Relaxed crystal structures

AgScP2Se6 (P-31c), relaxed in HSE06+D3:
{"group": "P-31c", "cell": {"a": 6.385, "c": 12.966}, "sites": [["Ag", "2c", "1/3", "2/3", 0.25], ["Sc", "2a", 0, 0, 0.25], ["P", "4f", "1/3", "2/3", 0.6648], ["Se", "12i", 0.02, 0.3296, 0.6151]]}

AgScP2S6 (P-31c), relaxed in HSE06+D3:
{"group": "P-31c", "cell": {"a": 6.101, "c": 12.532}, "sites": [["Ag", "2c", "1/3", "2/3", 0.25], ["Sc", "2a", 0, 0, 0.25], ["P", "4f", "1/3", "2/3", 0.6626], ["S", "12i", 0.0298, 0.3369, 0.6175]]}

Cs2NaScCl6 (Fm-3m), relaxed in HSE06+D3:
{"group": "Fm-3m", "cell": {"a": 10.373}, "sites": [["Cs", "8c", 0.25, 0.25, 0.25], ["Na", "4b", 0.5, 0.5, 0.5], ["Sc", "4a", 0, 0, 0], ["Cl", "24e", 0.2384, 0, 0]]}

Cs2AgScCl6 (Fm-3m), relaxed in HSE06+D3:
{"group": "Fm-3m", "cell": {"a": 10.365}, "sites": [["Cs", "8c", 0.25, 0.25, 0.25], ["Ag", "4b", 0.5, 0.5, 0.5], ["Sc", "4a", 0, 0, 0], ["Cl", "24e", 0.2386, 0, 0]]}

K2NaScF6 (Fm-3m), relaxed in HSE06+D3:
{"group": "Fm-3m", "cell": {"a": 8.392}, "sites": [["K", "8c", 0.25, 0.25, 0.25], ["Na", "4b", 0.5, 0.5, 0.5], ["Sc", "4a", 0, 0, 0], ["F", "24e", 0.2378, 0, 0]]}

LiScIn2F6 (Fm-3m), relaxed in HSE06+D3:
{"group": "Fm-3m", "cell": {"a": 8.296}, "sites": [["In", "8c", 0.25, 0.25, 0.25], ["Li", "4b", 0.5, 0.5, 0.5], ["Sc", "4a", 0, 0, 0], ["F", "24e", 0.2439, 0, 0]]}

Ba2ScTaO6 (Fm-3m), relaxed in HSE06+D3:
{"group": "Fm-3m", "cell": {"a": 8.152}, "sites": [["Ba", "8c", 0.25, 0.25, 0.25], ["Ta", "4b", 0.5, 0.5, 0.5], ["Sc", "4a", 0, 0, 0], ["O", "24e", 0.2569, 0, 0]]}

ScSn2TaO6 (R3), relaxed in HSE06+D3:
{"group": "R3", "cell": {"a": 5.249, "c": 19.935}, "sites": [["Sn", "3a", 0, 0, 0.108], ["Sn", "3a", 0, 0, 0.8876], ["Sc", "3a", 0, 0, 0.3305], ["Ta", "3a", 0, 0, 0.665], ["O", "9b", 0.3539, 0.0139, 0.0523], ["O", "9b", 0.6617, 0.0164, 0.9435]]}

ScAlSb2O6 (R3), relaxed in HSE06+D3:
{"group": "R3", "cell": {"a": 5.046, "c": 19.501}, "sites": [["Sb", "3a", 0, 0, 0.1056], ["Sb", "3a", 0, 0, 0.898], ["Sc", "3a", 0, 0, 0.3349], ["Al", "3a", 0, 0, 0.6687], ["O", "9b", 0.3524, 0.0238, 0.0575], ["O", "9b", 0.6725, 0.0253, 0.9465]]}

ScAlSb2O6 (P21/c), relaxed in r2SCAN+rVV10:
{"group": "P2_1/n", "cell": {"a": 5.253, "b": 5.751, "c": 7.69, "beta": 90.99}, "sites": [["Sb", "4e", 0.9888, 0.0226, 0.2537], ["Sc", "2b", 0.5, 0, 0], ["Al", "2c", 0, 0.5, 0], ["O", "4e", 0.3789, 0.9753, 0.262], ["O", "4e", 0.6798, 0.3242, 0.0475], ["O", "4e", 0.158, 0.2048, 0.9477]]}

K2LiScH6 (Fm-3m), relaxed in r2SCAN+rVV10:
{"group": "Fm-3m", "cell": {"a": 8.179}, "sites": [["K", "8c", 0.25, 0.25, 0.25], ["Li", "4b", 0.5, 0.5, 0.5], ["Sc", "4a", 0, 0, 0], ["H", "24e", 0.2435, 0, 0]]}

K2LiScH6 (Fm-3m), relaxed in HSE06+D3:
{"group": "Fm-3m", "cell": {"a": 8.028}, "sites": [["K", "8c", 0.25, 0.25, 0.25], ["Li", "4b", 0.5, 0.5, 0.5], ["Sc", "4a", 0, 0, 0], ["H", "24e", 0.2461, 0, 0]]}

ScGaSb2O6 (R3), relaxed in r2SCAN+rVV10:
{"group": "R3", "cell": {"a": 5.13, "c": 20.18}, "sites": [["Sb", "3a", 0, 0, 0.1025], ["Sb", "3a", 0, 0, 0.8982], ["Sc", "3a", 0, 0, 0.3335], ["Ga", "3a", 0, 0, 0.6671], ["O", "9b", 0.3446, 0.0146, 0.0557], ["O", "9b", 0.6707, 0.0156, 0.9452]]}

ScInSb2O6 (R3), relaxed in r2SCAN+rVV10:
{"group": "R3", "cell": {"a": 5.306, "c": 20.102}, "sites": [["Sb", "3a", 0, 0, 0.104], ["Sb", "3a", 0, 0, 0.8951], ["Sc", "3a", 0, 0, 0.3328], ["In", "3a", 0, 0, 0.6663], ["O", "9b", 0.322, 0.9908, 0.0571], ["O", "9b", 0.6694, 0.992, 0.9419]]}

Ba2ScNbO6 (Fm-3m), relaxed in HSE06+D3:
{"group": "Fm-3m", "cell": {"a": 8.144}, "sites": [["Ba", "8c", 0.25, 0.25, 0.25], ["Nb", "4b", 0.5, 0.5, 0.5], ["Sc", "4a", 0, 0, 0], ["O", "24e", 0.2571, 0, 0]]}
